Relaxed structures: P63/mmc Mg(0001) on P21/c La2Si2O7(011)

10 cells of Mg(0001) on 1 of La2Si2O7(011), with [1-100] along [100]; the film is strained by +0.6% and −0.4% in the plane and +0.1% along its normal. The learned potential PET-MAD placed the film on the substrate, for up to three pairs of terminations. DFT then relaxed up to 6 Å on each side of the interface, with the rest of the substrate held and the rest of the film rigid, and the same atoms of each slab alone.

The interface (La24Mg50O84Si24), relaxed in r2SCAN+rVV10:
182
Lattice="5.4243 0 0 -0.0936 15.7818 0 0 0 48" pbc="T T F"
La 4.159 8.813 6.886
La 4.361 2.788 7.091
O 2.598 10.458 7.103
O 1.254 2.454 7.319
O 0.51 7.665 7.544
O -0.059 10.707 7.462
O 4.003 0.796 7.704
La 3.93 12.674 8.095
Si 1.398 10.665 8.196
O 2.923 4.249 8.29
O 0.158 4.462 8.361
O 3.037 7.548 8.41
Si 1.486 3.535 8.494
Si 1.482 7.847 8.835
O 5.3 14.545 8.77
O 1.75 12.05 8.927
Si 4.056 15.571 8.952
O 2.789 14.564 9.085
O 1.398 9.43 9.265
La 4.201 5.778 9.736
O 1.453 2.929 10.037
O 0.997 6.945 10.069
O 4.534 12.316 10.182
O 4.272 0.711 10.3
La 1.281 13.653 10.676
O 3.96 10.018 11.256
Si 1.524 3.777 11.424
O 2.748 4.847 11.422
O 3.736 7.356 11.509
Si 4.138 11.605 11.569
O 0.158 4.639 11.703
Si 4.211 0.273 11.85
Si 3.972 8.756 12.246
O 2.79 12.223 12.235
O -0.082 15.005 12.2
O 2.753 15.262 12.277
La 1.401 6.818 12.401
O -0.044 11.924 12.565
O 1.871 2.879 12.715
O 4.497 1.539 12.806
O 5.337 8.669 13.141
O 2.748 8.839 13.349
La 4.075 3.812 13.54
La 1.358 0.878 13.699
La 4.066 13.662 13.973
La 1.349 10.728 14.132
O 2.677 5.701 14.323
O 0.087 5.87 14.531
O 0.927 13.001 14.866
O 3.553 11.661 14.957
O 0.044 2.616 15.107
La 4.023 7.722 15.271
O 2.634 2.317 15.437
Si 1.452 5.784 15.426
O 2.578 15.059 15.395
O -0.011 15.317 15.472
Si 1.214 14.267 15.821
O 5.299 9.881 15.928
Si 1.278 2.92 16.119
O 1.738 7.153 16.226
Si 3.943 10.743 16.222
O 2.71 9.691 16.332
O 1.448 4.509 16.428
La 4.108 0.986 16.912
O 1.217 13.835 17.383
O 0.888 2.108 17.455
O 4.537 7.585 17.497
O 4.113 11.64 17.569
La 1.317 8.707 18.04
O 3.976 5.184 18.524
O 2.715 0.002 18.62
O 3.686 2.54 18.726
Si 1.388 14.732 18.73
Si 4.147 6.773 18.833
O 0.031 15.594 19.024
Si 4.117 11.208 19.131
Si 3.973 3.909 19.526
O 2.79 7.377 19.515
O 5.342 10.158 19.48
O 2.753 10.415 19.557
La 1.401 1.971 19.681
O 5.38 7.077 19.845
O 1.778 13.814 19.995
O 4.404 12.474 20.086
O 5.337 3.823 20.421
O 2.748 3.993 20.629
La 3.982 14.747 20.82
La 1.264 11.813 20.979
La 4.066 8.816 21.253
La 1.349 5.881 21.412
O 2.677 0.854 21.604
O 0.087 1.024 21.811
O 0.927 8.154 22.146
O 3.553 6.814 22.237
O -0.049 13.551 22.387
La 4.023 2.875 22.551
Si 1.449 0.938 22.69
O 2.578 10.213 22.675
O 2.548 13.262 22.705
O -0.002 10.454 22.764
Si 1.221 9.41 23.126
O 5.291 5.072 23.27
Si 1.199 13.868 23.384
O 1.713 2.329 23.451
Si 3.918 5.929 23.523
O 2.718 4.838 23.576
O 1.355 15.463 23.707
La 4.062 11.857 24.251
O 1.177 8.98 24.708
O 0.828 13.097 24.742
O 4.496 2.577 24.754
O 3.996 6.876 24.857
La 1.196 3.875 25.201
O 2.585 10.885 25.922
O 3.583 13.551 25.931
Si 1.276 9.936 26.043
O 3.624 0.42 26.166
Si 4.069 2.024 26.191
O 0.045 10.974 26.201
Si 3.863 6.241 26.36
O 2.428 5.529 26.464
O 5.139 5.271 26.556
O 2.691 2.662 26.738
Si 4.027 14.789 26.844
La 1.477 12.812 26.885
O 5.357 2.208 27.132
O 0.172 14.865 27.207
O 1.307 9.03 27.42
O 3.961 7.331 27.577
La 1.054 6.755 27.763
La 1.614 0.929 27.85
O 3.066 14.683 28.181
Mg 1.004 9.829 29.276
Mg 3.774 8.106 29.42
Mg 3.53 14.492 30.105
Mg 3.63 11.17 30.525
Mg 3.689 5.211 30.746
Mg 3.688 1.934 30.836
Mg 0.981 3.575 30.763
Mg 0.835 12.785 30.767
Mg 1.053 7.018 31.032
Mg 0.905 0.272 31.094
Mg 2.624 9.708 33.223
Mg 2.704 12.894 33.25
Mg 2.832 0.271 33.411
Mg 2.765 3.473 33.394
Mg 0.041 5.063 33.402
Mg -0.047 11.287 33.366
Mg -0.038 14.438 33.441
Mg 0.067 1.908 33.468
Mg 2.747 6.613 33.48
Mg 5.354 8.224 33.487
Mg 0.941 0.301 35.977
Mg 3.644 1.879 35.977
Mg 0.922 3.458 35.977
Mg 3.625 5.036 35.977
Mg 0.904 6.614 35.977
Mg 3.606 8.192 35.977
Mg 0.885 9.77 35.977
Mg 3.588 11.348 35.977
Mg 0.866 12.927 35.977
Mg 3.569 14.505 35.977
Mg 2.756 0.3 38.573
Mg 0.034 1.878 38.573
Mg 2.737 3.456 38.573
Mg 0.016 5.034 38.573
Mg 2.718 6.612 38.573
Mg -0.003 8.191 38.573
Mg 2.7 9.769 38.573
Mg -0.022 11.347 38.573
Mg 2.681 12.925 38.573
Mg -0.041 14.503 38.573
Mg 0.94 0.302 41.189
Mg 3.643 1.88 41.189
Mg 0.921 3.458 41.189
Mg 3.624 5.036 41.189
Mg 0.903 6.614 41.189
Mg 3.605 8.192 41.189
Mg 0.884 9.771 41.189
Mg 3.587 11.349 41.189
Mg 0.865 12.927 41.189
Mg 3.568 14.505 41.189

The strained slab of P63/mmc Mg(0001) alone (Mg50), relaxed in r2SCAN+rVV10:
50
Lattice="5.4243 0 0 -0.0936 15.7818 0 0 0 24" pbc="T T F"
Mg 0.941 0.296 6.792
Mg 3.64 1.872 6.796
Mg 0.918 3.45 6.794
Mg 3.621 5.029 6.792
Mg 0.902 6.606 6.795
Mg 3.604 8.185 6.792
Mg 0.883 9.764 6.79
Mg 3.587 11.342 6.791
Mg 0.865 12.92 6.795
Mg 3.566 14.5 6.793
Mg 2.758 0.288 9.41
Mg 0.037 1.866 9.41
Mg 2.74 3.445 9.407
Mg 0.017 5.022 9.409
Mg 2.719 6.601 9.41
Mg -0.003 8.179 9.408
Mg 2.7 9.757 9.407
Mg -0.02 11.334 9.41
Mg 2.683 12.913 9.409
Mg -0.039 14.491 9.405
Mg 0.936 0.295 11.997
Mg 3.639 1.874 11.997
Mg 0.917 3.452 11.997
Mg 3.62 5.03 11.997
Mg 0.899 6.608 11.997
Mg 3.601 8.186 11.997
Mg 0.88 9.765 11.997
Mg 3.583 11.343 11.997
Mg 0.861 12.921 11.997
Mg 3.564 14.499 11.997
Mg 2.751 0.294 14.593
Mg 0.029 1.872 14.593
Mg 2.732 3.45 14.593
Mg 0.01 5.029 14.593
Mg 2.713 6.607 14.593
Mg -0.008 8.185 14.593
Mg 2.694 9.763 14.593
Mg -0.027 11.341 14.593
Mg 2.676 12.919 14.593
Mg -0.046 14.498 14.593
Mg 0.935 0.296 17.21
Mg 3.638 1.874 17.21
Mg 0.916 3.452 17.21
Mg 3.619 5.03 17.21
Mg 0.898 6.609 17.21
Mg 3.6 8.187 17.21
Mg 0.879 9.765 17.21
Mg 3.582 11.343 17.21
Mg 0.86 12.921 17.21
Mg 3.563 14.499 17.21
